Relaxed surfaces of IrS2 (P-1)

Miller indices refer to the conventional cell with roughly a = 3.6 Å, b = 14.5 Å, c = 6.4 Å, alpha = 117.6°, beta = 102.2°, gamma = 87.7°. A slab's termination, or an adsorbate's site, needn't be the most stable one. Unless it was free, the lattice is the bulk crystal's, which may come from another functional.

A (001) slab with H added as an adsorbate (HIr20S40), relaxed in r2SCAN with the first 30 atoms held:
61
Lattice="7.1317 0 0 -0.7211 14.6079 0 0 0 22.3064" pbc="T T F"
S 0.004 3.926 5.929
S 3.57 3.926 5.929
S 0.557 9.691 5.93
S 4.123 9.691 5.93
S 1.8 1.026 6.116
S 5.366 1.026 6.116
S 2.336 6.764 6.119
S 5.901 6.764 6.119
S 2.9 12.53 6.115
S 6.466 12.53 6.115
Ir 2.296 8.872 7.247
Ir 5.861 8.872 7.247
Ir 1.734 3.129 7.25
Ir 5.3 3.129 7.25
Ir -0.706 14.594 7.328
Ir 2.86 14.594 7.328
Ir 0.561 5.702 7.362
Ir 4.127 5.702 7.362
Ir 1.129 11.442 7.369
Ir 4.695 11.442 7.369
S 1.084 13.56 8.445
S 4.65 13.56 8.445
S -0.026 2.044 8.47
S 3.54 2.044 8.47
S 0.527 7.81 8.453
S 4.092 7.81 8.453
S 2.307 4.892 8.663
S 5.873 4.892 8.663
S 2.871 10.652 8.661
S 6.436 10.652 8.661
S 2.129 6.794 11.196
S 5.696 6.795 11.196
S 6.241 12.534 11.195
S 2.68 12.553 11.205
S 2.186 0.788 11.388
S 5.715 0.781 11.396
S 0.345 3.89 11.423
S 3.922 3.883 11.409
S 0.902 9.638 11.41
S 4.466 9.632 11.404
Ir 0.306 6.009 12.498
Ir 3.874 6.012 12.495
Ir 0.862 11.748 12.514
Ir 4.425 11.732 12.506
Ir 2.172 2.87 12.558
Ir 5.67 2.868 12.571
Ir 2.699 8.574 12.614
Ir 6.267 8.574 12.616
Ir -0.321 14.289 12.61
Ir 3.252 14.311 12.632
S 0.362 1.817 13.616
S 2.654 10.678 13.747
S 3.915 1.813 13.775
S 2.11 4.932 13.753
S 5.66 4.93 13.755
S 6.218 10.676 13.753
S 0.874 7.759 13.935
S 4.44 7.759 13.931
S 1.419 13.509 13.942
S 4.986 13.502 13.942
H 0.365 1.704 14.969

A (001) slab with H added as an adsorbate (HIr20S40), relaxed in r2SCAN with the first 30 atoms held:
61
Lattice="7.1317 0 0 -0.7211 14.6079 0 0 0 22.3064" pbc="T T F"
S 0.004 3.926 5.929
S 3.57 3.926 5.929
S 0.557 9.691 5.93
S 4.123 9.691 5.93
S 1.8 1.026 6.116
S 5.366 1.026 6.116
S 2.336 6.764 6.119
S 5.901 6.764 6.119
S 2.9 12.53 6.115
S 6.466 12.53 6.115
Ir 2.296 8.872 7.247
Ir 5.861 8.872 7.247
Ir 1.734 3.129 7.25
Ir 5.3 3.129 7.25
Ir -0.706 14.594 7.328
Ir 2.86 14.594 7.328
Ir 0.561 5.702 7.362
Ir 4.127 5.702 7.362
Ir 1.129 11.442 7.369
Ir 4.695 11.442 7.369
S 1.084 13.56 8.445
S 4.65 13.56 8.445
S -0.026 2.044 8.47
S 3.54 2.044 8.47
S 0.527 7.81 8.453
S 4.092 7.81 8.453
S 2.307 4.892 8.663
S 5.873 4.892 8.663
S 2.871 10.652 8.661
S 6.436 10.652 8.661
S 2.156 6.796 11.16
S 5.724 6.797 11.163
S 2.691 12.571 11.185
S 6.265 12.57 11.182
S 2.172 0.803 11.426
S 5.741 0.794 11.413
S 0.376 3.873 11.441
S 3.961 3.871 11.419
S 4.49 9.64 11.367
S 0.922 9.652 11.379
Ir 2.219 2.898 12.509
Ir 0.333 6.015 12.47
Ir 3.908 6.012 12.461
Ir 4.438 11.739 12.474
Ir 0.876 11.759 12.493
Ir 5.712 2.872 12.566
Ir 2.722 8.582 12.576
Ir 6.289 8.583 12.58
Ir -0.312 14.303 12.637
Ir 3.262 14.313 12.629
S 2.139 4.948 13.725
S 5.696 4.95 13.74
S 2.674 10.68 13.713
S 6.234 10.68 13.721
S 3.93 1.817 13.768
S 0.898 7.769 13.898
S 4.463 7.767 13.892
S 1.44 13.499 13.942
S 4.983 13.471 13.942
S 0.088 1.649 13.988
H 1.327 2.291 14.143

A (001) slab with CO added as an adsorbate (CIr20OS40), relaxed in r2SCAN with the first 30 atoms held:
62
Lattice="7.1317 0 0 -0.7211 14.6079 0 0 0 22.3064" pbc="T T F"
S 0.004 3.926 5.929
S 3.57 3.926 5.929
S 0.557 9.691 5.93
S 4.123 9.691 5.93
S 1.8 1.026 6.116
S 5.366 1.026 6.116
S 2.336 6.764 6.119
S 5.901 6.764 6.119
S 2.9 12.53 6.115
S 6.466 12.53 6.115
Ir 2.296 8.872 7.247
Ir 5.861 8.872 7.247
Ir 1.734 3.129 7.25
Ir 5.3 3.129 7.25
Ir -0.706 14.594 7.328
Ir 2.86 14.594 7.328
Ir 0.561 5.702 7.362
Ir 4.127 5.702 7.362
Ir 1.129 11.442 7.369
Ir 4.695 11.442 7.369
S 1.084 13.56 8.445
S 4.65 13.56 8.445
S -0.026 2.044 8.47
S 3.54 2.044 8.47
S 0.527 7.81 8.453
S 4.092 7.81 8.453
S 2.307 4.892 8.663
S 5.873 4.892 8.663
S 2.871 10.652 8.661
S 6.436 10.652 8.661
S 5.703 6.814 11.15
S 2.127 6.812 11.153
S 2.691 12.57 11.153
S 6.259 12.575 11.154
S 2.191 0.812 11.347
S 5.733 0.808 11.347
S 3.921 3.93 11.323
S 0.352 3.881 11.406
S 0.908 9.655 11.361
S 4.473 9.655 11.362
Ir 0.306 6.012 12.447
Ir 3.875 6.033 12.441
Ir 2.176 2.873 12.49
Ir 5.673 2.871 12.489
Ir 0.871 11.761 12.455
Ir 4.439 11.764 12.455
Ir 2.704 8.592 12.566
Ir 6.272 8.593 12.567
Ir -0.301 14.341 12.566
Ir 3.263 14.328 12.57
S 0.358 1.85 13.665
S 3.922 1.814 13.73
S 2.119 4.937 13.698
S 5.653 4.935 13.698
S 2.664 10.699 13.697
S 6.23 10.701 13.697
S 0.877 7.769 13.882
S 4.445 7.776 13.885
S 1.426 13.536 13.89
S 4.998 13.538 13.889
C 0.769 0.49 16.93
O 1.593 1.126 17.362
